Relaxed structures from a DFT study of S on Ag's site at the intrinsic stacking fault on (111) in Ag (Fm-3m)

They can include metastable forms, forms that only their symmetry keeps from distorting, and reference structures, such as a clean host or a free molecule. Many lattices were held, and may come from another functional. Learned potentials proposed many of the starting structures, and made any amorphous part.

A periodic cell with the fault and a point defect at one site (131 Ag and 1 S atoms), relaxed in r2SCAN:
132
Lattice="8.7106 -5.0291 0 0 10.0582 0 0 0 26.1051" pbc="T T T"
Ag 5.808 -3.353 2.361
Ag 1.452 -0.839 2.355
Ag 4.357 -0.839 2.359
Ag 7.259 -0.839 2.361
Ag 0 1.677 2.355
Ag 2.904 1.677 2.355
Ag 5.807 1.676 2.361
Ag 1.452 4.193 2.359
Ag 4.355 4.19 2.361
Ag 7.257 4.19 2.359
Ag 0 6.706 2.361
Ag 2.903 6.706 2.361
Ag 7.26 -4.192 4.731
Ag 2.904 -1.675 4.731
Ag 5.81 -1.678 4.734
Ag 1.452 0.838 4.728
Ag 4.354 0.837 4.731
Ag 7.259 0.838 4.728
Ag 0.002 3.353 4.731
Ag 2.902 3.353 4.731
Ag 5.805 3.351 4.734
Ag 1.452 5.87 4.734
Ag 4.355 5.867 4.728
Ag -0.001 8.383 4.731
Ag 4.36 -2.518 7.1
Ag 7.261 -2.516 7.102
Ag 2.904 -0.001 7.107
Ag 5.812 -0.003 7.1
Ag 1.452 2.516 7.107
Ag 4.353 2.513 7.102
Ag 7.254 2.511 7.1
Ag 0 5.035 7.1
Ag 2.904 5.035 7.1
Ag 5.802 5.026 7.1
Ag 8.71 5.029 7.107
Ag 1.452 7.547 7.102
Ag 8.706 -3.35 9.467
Ag 4.365 -0.844 9.469
Ag 7.267 -0.84 9.47
Ag 2.908 1.679 9.467
Ag 5.801 1.67 9.47
Ag 8.708 1.685 9.47
Ag 1.452 4.202 9.469
Ag 4.347 4.189 9.47
Ag 7.249 4.185 9.469
Ag 2.906 6.714 9.47
Ag 5.813 6.699 9.47
Ag 1.452 9.215 9.467
Ag 5.805 -1.675 11.85
Ag 7.259 0.838 11.849
Ag 5.809 3.354 11.85
Ag 1.452 5.865 11.85
Ag 4.355 5.867 11.849
Ag 8.701 -1.663 11.851
S 1.452 0.838 11.867
Ag 4.372 0.84 11.851
Ag 8.704 3.338 11.851
Ag 2.914 3.366 11.851
Ag 7.243 5.87 11.851
Ag 2.91 8.367 11.851
Ag 8.705 -3.349 14.241
Ag 4.365 -0.844 14.238
Ag 7.264 -0.839 14.233
Ag 2.91 1.68 14.241
Ag 5.803 1.672 14.233
Ag 8.709 1.682 14.233
Ag 1.452 4.202 14.238
Ag 4.35 4.19 14.233
Ag 7.249 4.185 14.238
Ag 2.905 6.711 14.233
Ag 5.811 6.702 14.233
Ag 1.452 9.213 14.241
Ag 2.905 -1.674 16.604
Ag 5.81 -1.678 16.613
Ag 1.452 0.838 16.603
Ag 4.354 0.836 16.604
Ag 7.259 0.838 16.607
Ag 0.003 3.352 16.604
Ag 2.901 3.352 16.604
Ag 5.805 3.351 16.613
Ag 8.71 3.355 16.604
Ag 1.452 5.87 16.613
Ag 4.355 5.867 16.607
Ag 7.261 5.865 16.604
Ag 7.26 -2.515 18.976
Ag 0.001 0.001 18.981
Ag 2.902 0.001 18.981
Ag 5.805 0.003 18.976
Ag 8.709 -0.004 18.976
Ag 1.452 2.513 18.981
Ag 4.355 2.514 18.976
Ag 7.263 2.515 18.976
Ag 2.905 5.025 18.976
Ag 5.809 5.032 18.976
Ag 1.452 7.545 18.976
Ag 4.351 7.544 18.976
Ag 5.806 -3.352 21.346
Ag 7.258 -0.838 21.346
Ag 5.808 1.677 21.346
Ag 4.357 4.191 21.346
Ag 0.001 6.704 21.346
Ag 2.903 6.704 21.346
Ag 1.452 -0.839 21.355
Ag 4.356 -0.838 21.35
Ag -0.001 1.677 21.355
Ag 2.904 1.677 21.355
Ag 1.452 4.191 21.35
Ag 7.259 4.191 21.35
Ag 5.807 -1.676 23.721
Ag 8.71 -1.675 23.722
Ag 1.452 0.838 23.723
Ag 4.357 0.838 23.722
Ag 7.259 0.838 23.718
Ag 2.905 3.355 23.722
Ag 5.807 3.353 23.721
Ag 8.71 3.351 23.722
Ag 1.452 5.867 23.721
Ag 4.355 5.867 23.718
Ag 7.257 5.867 23.722
Ag 2.905 8.38 23.722
Ag 4.355 -2.515 26.093
Ag 7.257 -2.514 26.091
Ag 0 0 26.091
Ag 2.904 0 26.091
Ag 5.808 0.001 26.093
Ag 1.452 2.515 26.091
Ag 4.357 2.516 26.091
Ag 7.259 2.514 26.093
Ag -0.001 5.029 26.093
Ag 2.904 5.029 26.093
Ag 5.806 5.03 26.093
Ag 1.452 7.542 26.091

A periodic cell with the fault and a point defect at one site (131 Ag and 1 S atoms), relaxed in r2SCAN:
132
Lattice="8.7106 -5.0291 0 0 10.0582 0 0 0 26.1051" pbc="T T T"
Ag 5.807 -3.353 2.356
Ag 1.451 -0.837 2.359
Ag 4.356 -0.837 2.359
Ag 7.26 -0.839 2.362
Ag 0 1.675 2.359
Ag 2.904 1.676 2.354
Ag 5.807 1.675 2.359
Ag 1.453 4.191 2.359
Ag 4.354 4.191 2.359
Ag 7.257 4.19 2.362
Ag 0 6.705 2.356
Ag 2.904 6.707 2.362
Ag 2.904 -1.675 4.729
Ag 5.811 -1.68 4.728
Ag 1.451 0.838 4.732
Ag 4.356 0.838 4.732
Ag 7.264 0.836 4.728
Ag 8.706 3.349 4.728
Ag 0.001 3.352 4.729
Ag 2.904 3.353 4.732
Ag 5.806 3.352 4.729
Ag 1.451 5.873 4.728
Ag 4.356 5.873 4.728
Ag 7.254 5.865 4.728
Ag 4.358 -2.506 7.101
Ag 7.265 -2.521 7.101
Ag 2.904 -0.006 7.091
Ag 5.818 -0.006 7.094
Ag 1.446 2.518 7.091
Ag 4.361 2.518 7.091
Ag 7.253 2.508 7.101
Ag 0.009 5.027 7.101
Ag 2.904 5.042 7.094
Ag 5.799 5.027 7.101
Ag 8.7 5.023 7.094
Ag 1.449 7.552 7.101
Ag 5.807 -3.353 9.475
Ag 8.698 -3.352 9.476
Ag 4.361 -0.849 9.476
Ag 7.259 -0.838 9.475
S 2.904 1.676 9.481
Ag 5.82 1.677 9.476
Ag 1.445 4.202 9.476
Ag 4.362 4.202 9.476
Ag 7.259 4.191 9.475
Ag 0 6.705 9.475
Ag 2.904 6.705 9.475
Ag 1.446 9.209 9.476
Ag 7.264 -4.186 11.853
Ag 5.8 -1.675 11.853
Ag 8.699 -1.67 11.862
Ag 1.445 0.834 11.865
Ag 4.362 0.834 11.865
Ag 7.254 0.843 11.853
Ag 2.904 3.36 11.865
Ag 5.818 3.359 11.862
Ag 1.45 5.86 11.853
Ag 4.357 5.86 11.853
Ag 0.007 8.384 11.853
Ag 2.904 8.369 11.862
Ag 5.807 -3.353 14.23
Ag 1.454 -0.838 14.23
Ag 4.353 -0.838 14.23
Ag 7.255 -0.836 14.238
Ag 0.001 1.678 14.23
Ag 2.904 1.676 14.228
Ag 5.806 1.678 14.23
Ag 1.451 4.189 14.23
Ag 4.356 4.189 14.23
Ag 7.263 4.193 14.238
Ag 0 6.705 14.23
Ag 2.904 6.701 14.238
Ag 7.261 -4.188 16.605
Ag 2.904 -1.675 16.605
Ag 5.804 -1.676 16.605
Ag 1.453 0.839 16.609
Ag 4.354 0.839 16.609
Ag 7.257 0.841 16.605
Ag 0.001 3.352 16.605
Ag 2.904 3.352 16.609
Ag 5.806 3.352 16.605
Ag 1.451 5.864 16.605
Ag 4.357 5.864 16.605
Ag 0.003 8.382 16.605
Ag 7.258 -2.513 18.975
Ag 0 0 18.979
Ag 2.904 -0.001 18.982
Ag 5.807 0 18.979
Ag 8.709 0 18.975
Ag 1.451 2.515 18.982
Ag 4.356 2.515 18.982
Ag 7.26 2.516 18.975
Ag 2.904 5.029 18.979
Ag 5.809 5.029 18.975
Ag 1.452 7.542 18.975
Ag 4.355 7.542 18.975
Ag 5.807 -3.353 21.346
Ag 0 6.705 21.346
Ag 8.709 -3.353 21.35
Ag 4.356 -0.84 21.35
Ag 7.259 -0.838 21.35
Ag 2.904 1.676 21.352
Ag 5.809 1.676 21.35
Ag 1.451 4.192 21.35
Ag 4.356 4.192 21.35
Ag 7.259 4.191 21.35
Ag 2.904 6.705 21.35
Ag 1.451 9.219 21.35
Ag 7.258 -4.19 23.721
Ag 5.807 -1.678 23.721
Ag 8.709 -1.676 23.72
Ag 1.451 0.838 23.719
Ag 4.356 0.838 23.719
Ag 7.26 0.839 23.721
Ag 2.904 3.353 23.719
Ag 5.808 3.353 23.72
Ag 1.451 5.868 23.721
Ag 4.357 5.868 23.721
Ag 0 8.381 23.721
Ag 2.904 8.38 23.72
Ag 4.355 -2.515 26.094
Ag 7.259 -2.514 26.094
Ag 0 0 26.091
Ag 2.904 -0.001 26.089
Ag 5.808 0 26.091
Ag 1.451 2.515 26.089
Ag 4.356 2.515 26.089
Ag 7.259 2.515 26.094
Ag 0 5.029 26.094
Ag 2.904 5.03 26.091
Ag 5.807 5.029 26.094
Ag 1.452 7.543 26.094

A periodic cell with the fault and a point defect at one site (131 Ag and 1 S atoms), relaxed in r2SCAN:
132
Lattice="8.7106 -5.0291 0 0 10.0582 0 0 0 26.1051" pbc="T T T"
Ag 5.808 -3.353 2.357
Ag 1.452 -0.838 2.358
Ag 4.359 -0.84 2.356
Ag 7.258 -0.834 2.356
Ag 0 1.677 2.358
Ag 2.902 1.676 2.357
Ag 5.804 1.674 2.356
Ag 1.452 4.195 2.356
Ag 4.352 4.189 2.356
Ag 7.258 4.191 2.358
Ag 0 6.707 2.357
Ag 2.907 6.703 2.356
Ag 7.254 -4.188 4.72
Ag 2.912 -1.681 4.723
Ag 5.813 -1.678 4.728
Ag 1.457 0.841 4.72
Ag 4.351 0.834 4.728
Ag 7.257 0.844 4.728
Ag 5.799 3.348 4.723
Ag 0 3.362 4.723
Ag 2.898 3.351 4.728
Ag 1.454 5.873 4.728
Ag 4.36 5.863 4.728
Ag 0 8.376 4.72
Ag 4.355 -2.515 7.103
Ag 7.253 -2.505 7.104
S 0 0 7.104
Ag 2.915 0 7.104
Ag 5.807 0 7.103
Ag 1.457 2.524 7.104
Ag 4.355 2.515 7.103
Ag 7.253 2.505 7.104
Ag 0 5.029 7.103
Ag 2.904 5.029 7.103
Ag 5.796 5.029 7.104
Ag 1.457 7.534 7.104
Ag 5.799 -3.348 9.483
Ag 1.457 -0.841 9.487
Ag 4.351 -0.834 9.478
Ag 7.257 -0.844 9.478
Ag 0 1.682 9.487
Ag 2.912 1.681 9.483
Ag 5.813 1.678 9.478
Ag 1.454 4.185 9.478
Ag 4.359 4.195 9.478
Ag 7.254 4.188 9.487
Ag 0 6.696 9.483
Ag 2.898 6.707 9.478
Ag 7.258 -4.191 11.851
Ag 2.903 -1.676 11.853
Ag 5.804 -1.674 11.853
Ag 1.452 0.838 11.851
Ag 4.359 0.839 11.853
Ag 7.258 0.834 11.853
Ag 0 3.352 11.853
Ag 2.907 3.355 11.853
Ag 5.808 3.353 11.853
Ag 1.453 5.863 11.853
Ag 4.352 5.869 11.853
Ag 0 8.381 11.851
Ag 5.808 -3.353 14.228
Ag 1.451 -0.838 14.232
Ag 4.353 -0.837 14.231
Ag 7.259 -0.841 14.231
Ag 0 1.676 14.232
Ag 2.903 1.676 14.228
Ag 5.81 1.678 14.231
Ag 1.452 4.188 14.231
Ag 4.358 4.192 14.231
Ag 7.26 4.191 14.232
Ag 0 6.706 14.228
Ag 2.901 6.707 14.231
Ag 7.258 -4.191 16.609
Ag 2.903 -1.676 16.607
Ag 5.806 -1.676 16.604
Ag 1.452 0.838 16.609
Ag 4.356 0.839 16.604
Ag 7.259 0.837 16.604
Ag 0 3.352 16.607
Ag 2.904 3.353 16.604
Ag 5.807 3.353 16.607
Ag 1.451 5.866 16.604
Ag 4.355 5.868 16.604
Ag 0 8.381 16.609
Ag 4.355 -2.514 18.979
Ag 7.258 -2.514 18.979
Ag 0 0 18.98
Ag 2.905 0 18.979
Ag 5.807 0 18.976
Ag 1.452 2.516 18.979
Ag 4.356 2.515 18.979
Ag 7.258 2.514 18.979
Ag 0 5.029 18.979
Ag 2.904 5.029 18.976
Ag 5.806 5.029 18.979
Ag 1.452 7.543 18.979
Ag 5.806 -3.352 21.349
Ag 1.452 -0.838 21.348
Ag 4.356 -0.838 21.35
Ag 7.258 -0.838 21.35
Ag 0 1.677 21.348
Ag 2.904 1.677 21.349
Ag 5.807 1.675 21.35
Ag 1.453 4.191 21.35
Ag 4.355 4.192 21.35
Ag 7.258 4.191 21.348
Ag 0 6.704 21.349
Ag 2.903 6.705 21.35
Ag 7.258 -4.19 23.718
Ag 2.904 -1.677 23.72
Ag 5.807 -1.676 23.722
Ag 1.453 0.839 23.718
Ag 4.356 0.838 23.722
Ag 7.259 0.838 23.722
Ag 0 3.353 23.72
Ag 2.904 3.353 23.722
Ag 5.807 3.353 23.72
Ag 1.452 5.867 23.722
Ag 4.355 5.867 23.722
Ag 0 8.381 23.718
Ag 4.356 -2.515 26.094
Ag 7.26 -2.514 26.092
Ag 0 0 26.088
Ag 2.904 -0.001 26.092
Ag 5.807 0 26.09
Ag 1.451 2.515 26.092
Ag 4.354 2.514 26.094
Ag 7.258 2.515 26.092
Ag 0 5.03 26.094
Ag 2.904 5.029 26.09
Ag 5.807 5.028 26.092
Ag 1.452 7.544 26.092

A periodic cell with the fault and a point defect at one site (131 Ag and 1 S atoms), relaxed in r2SCAN:
132
Lattice="8.7106 -5.0291 0 0 10.0582 0 0 0 26.1051" pbc="T T T"
Ag 5.807 -3.353 2.359
Ag 8.7 -3.353 2.359
Ag 4.361 -0.847 2.359
Ag 7.259 -0.838 2.359
S 2.904 1.676 2.359
Ag 5.818 1.676 2.359
Ag 1.446 4.2 2.359
Ag 4.361 4.2 2.359
Ag 7.259 4.191 2.359
Ag 0 6.705 2.359
Ag 2.904 6.705 2.359
Ag 1.446 9.211 2.359
Ag 7.263 -4.187 4.733
Ag 5.801 -1.675 4.733
Ag 8.702 -1.672 4.739
Ag 1.447 0.835 4.742
Ag 4.36 0.835 4.742
Ag 7.255 0.843 4.733
Ag 2.904 3.358 4.742
Ag 5.815 3.357 4.739
Ag 1.45 5.861 4.733
Ag 4.357 5.861 4.733
Ag 0.006 8.383 4.733
Ag 2.904 8.372 4.739
Ag 7.255 -2.513 7.106
Ag 0.001 0.001 7.105
Ag 2.904 0 7.104
Ag 5.806 0.001 7.105
Ag 8.707 0.002 7.106
Ag 1.452 2.515 7.104
Ag 4.356 2.515 7.104
Ag 7.263 2.516 7.106
Ag 2.904 5.028 7.105
Ag 5.81 5.032 7.106
Ag 1.451 7.54 7.106
Ag 4.356 7.54 7.106
Ag 5.807 -3.353 9.477
Ag 1.453 -0.839 9.476
Ag 4.355 -0.839 9.476
Ag 7.258 -0.838 9.474
Ag 0 1.677 9.476
Ag 2.904 1.676 9.479
Ag 5.807 1.677 9.476
Ag 1.451 4.19 9.476
Ag 4.356 4.19 9.476
Ag 7.26 4.192 9.474
Ag 0 6.705 9.477
Ag 2.904 6.704 9.474
Ag 7.259 -4.191 11.85
Ag 5.807 -1.676 11.85
Ag 7.259 0.838 11.85
Ag 1.452 5.868 11.85
Ag 4.355 5.868 11.85
Ag 0 8.382 11.85
Ag 2.904 -1.677 11.852
Ag 1.451 0.838 11.853
Ag 4.356 0.838 11.853
Ag 0 3.353 11.852
Ag 2.904 3.354 11.853
Ag 5.808 3.353 11.852
Ag 5.807 -3.353 14.229
Ag 8.71 -3.353 14.231
Ag 4.356 -0.839 14.231
Ag 7.258 -0.838 14.232
Ag 2.904 1.676 14.231
Ag 5.808 1.677 14.231
Ag 1.451 4.192 14.231
Ag 4.356 4.192 14.231
Ag 7.259 4.191 14.232
Ag 0 6.705 14.229
Ag 2.904 6.705 14.232
Ag 1.451 9.219 14.231
Ag 7.258 -4.19 16.606
Ag 5.807 -1.677 16.606
Ag 8.71 -1.676 16.605
Ag 1.451 0.838 16.604
Ag 4.356 0.838 16.604
Ag 7.259 0.839 16.606
Ag 2.904 3.353 16.604
Ag 5.808 3.353 16.605
Ag 1.451 5.867 16.606
Ag 4.356 5.867 16.606
Ag 0 8.381 16.606
Ag 2.904 8.381 16.605
Ag 4.355 -2.515 18.979
Ag 7.259 -2.514 18.979
Ag 0 0 18.977
Ag 2.904 -0.001 18.975
Ag 5.807 0 18.977
Ag 1.451 2.515 18.975
Ag 4.356 2.515 18.975
Ag 7.259 2.515 18.979
Ag 0 5.029 18.979
Ag 2.904 5.029 18.977
Ag 5.807 5.029 18.979
Ag 1.452 7.543 18.979
Ag 5.807 -3.353 21.348
Ag 1.451 -0.838 21.349
Ag 4.356 -0.838 21.349
Ag 0 1.676 21.349
Ag 2.904 1.676 21.345
Ag 5.807 1.676 21.349
Ag 1.452 4.191 21.349
Ag 4.355 4.191 21.349
Ag 0 6.705 21.348
Ag 7.26 -0.839 21.351
Ag 7.258 4.19 21.351
Ag 2.904 6.707 21.351
Ag 2.904 -1.675 23.719
Ag 5.81 -1.679 23.718
Ag 1.451 0.838 23.72
Ag 4.356 0.838 23.72
Ag 7.263 0.837 23.718
Ag 0.001 3.352 23.719
Ag 2.904 3.353 23.72
Ag 5.806 3.352 23.719
Ag 8.707 3.35 23.718
Ag 1.451 5.871 23.718
Ag 4.356 5.871 23.718
Ag 7.255 5.866 23.718
Ag 4.357 -2.509 26.09
Ag 7.263 -2.519 26.09
Ag 2.904 -0.006 26.081
Ag 5.815 -0.005 26.084
Ag 1.447 2.517 26.081
Ag 4.36 2.517 26.081
Ag 7.255 2.51 26.09
Ag 0.006 5.028 26.09
Ag 2.904 5.039 26.084
Ag 5.801 5.028 26.09
Ag 8.702 5.024 26.084
Ag 1.45 7.55 26.09

A periodic cell with the fault and a point defect at one site (131 Ag and 1 S atoms), relaxed in r2SCAN:
132
Lattice="8.7106 -5.0291 0 0 10.0582 0 0 0 26.1051" pbc="T T T"
Ag 5.799 -3.348 2.367
Ag 1.457 -0.841 2.37
Ag 4.351 -0.834 2.362
Ag 7.257 -0.844 2.362
Ag 0 1.682 2.37
Ag 2.912 1.681 2.367
Ag 5.813 1.678 2.362
Ag 1.453 4.185 2.362
Ag 4.36 4.195 2.362
Ag 7.254 4.188 2.37
Ag 0 6.696 2.367
Ag 2.898 6.707 2.362
Ag 7.259 -4.191 4.732
Ag 2.902 -1.676 4.733
Ag 5.804 -1.674 4.734
Ag 1.452 0.838 4.732
Ag 4.359 0.84 4.734
Ag 7.258 0.834 4.734
Ag 0 3.351 4.733
Ag 2.907 3.355 4.734
Ag 5.808 3.353 4.733
Ag 1.452 5.863 4.734
Ag 4.352 5.869 4.734
Ag 0 8.381 4.732
Ag 4.354 -2.514 7.101
Ag 7.258 -2.515 7.103
Ag 0 0 7.107
Ag 2.904 0.001 7.103
Ag 5.807 0 7.105
Ag 1.452 2.514 7.103
Ag 4.356 2.515 7.101
Ag 7.26 2.514 7.103
Ag 0 5.028 7.101
Ag 2.904 5.029 7.105
Ag 5.807 5.03 7.103
Ag 1.451 7.543 7.103
Ag 5.807 -3.353 9.476
Ag 1.453 -0.839 9.478
Ag 4.355 -0.838 9.474
Ag 7.259 -0.838 9.474
Ag 0 1.677 9.478
Ag 2.904 1.677 9.476
Ag 5.807 1.676 9.474
Ag 1.452 4.191 9.474
Ag 4.355 4.191 9.474
Ag 7.258 4.19 9.478
Ag 0 6.705 9.476
Ag 2.904 6.705 9.474
Ag 7.258 -4.191 11.852
Ag 2.904 -1.677 11.852
Ag 5.807 -1.676 11.85
Ag 1.452 0.839 11.852
Ag 4.356 0.838 11.85
Ag 7.258 0.838 11.85
Ag 0 3.354 11.852
Ag 2.903 3.354 11.85
Ag 5.806 3.352 11.852
Ag 1.453 5.867 11.85
Ag 4.355 5.867 11.85
Ag 0 8.381 11.852
Ag 5.806 -3.352 14.229
Ag 1.452 -0.839 14.229
Ag 4.356 -0.838 14.23
Ag 7.258 -0.838 14.23
Ag 0 1.677 14.229
Ag 2.904 1.677 14.229
Ag 5.807 1.676 14.23
Ag 1.453 4.191 14.23
Ag 4.355 4.191 14.23
Ag 7.258 4.191 14.229
Ag 0 6.704 14.229
Ag 2.903 6.705 14.23
Ag 7.258 -4.19 16.603
Ag 2.904 -1.677 16.605
Ag 5.807 -1.676 16.607
Ag 1.453 0.839 16.603
Ag 4.355 0.838 16.607
Ag 7.259 0.838 16.607
Ag 0 3.353 16.605
Ag 2.904 3.353 16.607
Ag 5.807 3.353 16.605
Ag 1.452 5.867 16.607
Ag 4.355 5.867 16.607
Ag 0 8.381 16.603
Ag 4.356 -2.515 18.979
Ag 7.26 -2.514 18.977
Ag 0 0 18.973
Ag 2.904 -0.001 18.977
Ag 5.807 0 18.976
Ag 1.451 2.515 18.977
Ag 4.354 2.514 18.979
Ag 7.258 2.515 18.977
Ag 0 5.03 18.979
Ag 2.904 5.029 18.976
Ag 5.807 5.028 18.977
Ag 1.452 7.544 18.977
Ag 5.808 -3.353 21.348
Ag 1.452 -0.838 21.349
Ag 4.359 -0.84 21.347
Ag 7.258 -0.834 21.347
Ag 0 1.677 21.349
Ag 2.902 1.676 21.348
Ag 5.804 1.674 21.347
Ag 1.452 4.195 21.347
Ag 4.352 4.189 21.347
Ag 7.259 4.191 21.349
Ag 0 6.707 21.348
Ag 2.907 6.703 21.347
Ag 7.254 -4.188 23.71
Ag 2.912 -1.681 23.713
Ag 5.813 -1.678 23.719
Ag 1.457 0.841 23.71
Ag 4.351 0.834 23.719
Ag 7.257 0.844 23.719
Ag 5.799 3.348 23.713
Ag 0 3.362 23.713
Ag 2.898 3.351 23.719
Ag 1.453 5.873 23.719
Ag 4.36 5.863 23.719
Ag 0 8.376 23.71
Ag 4.355 -2.515 26.093
Ag 7.253 -2.505 26.093
S 0 0 26.093
Ag 2.914 0 26.093
Ag 5.807 0 26.093
Ag 1.457 2.524 26.093
Ag 4.355 2.515 26.093
Ag 7.253 2.505 26.093
Ag 0 5.029 26.093
Ag 2.904 5.029 26.093
Ag 5.796 5.029 26.093
Ag 1.457 7.534 26.093
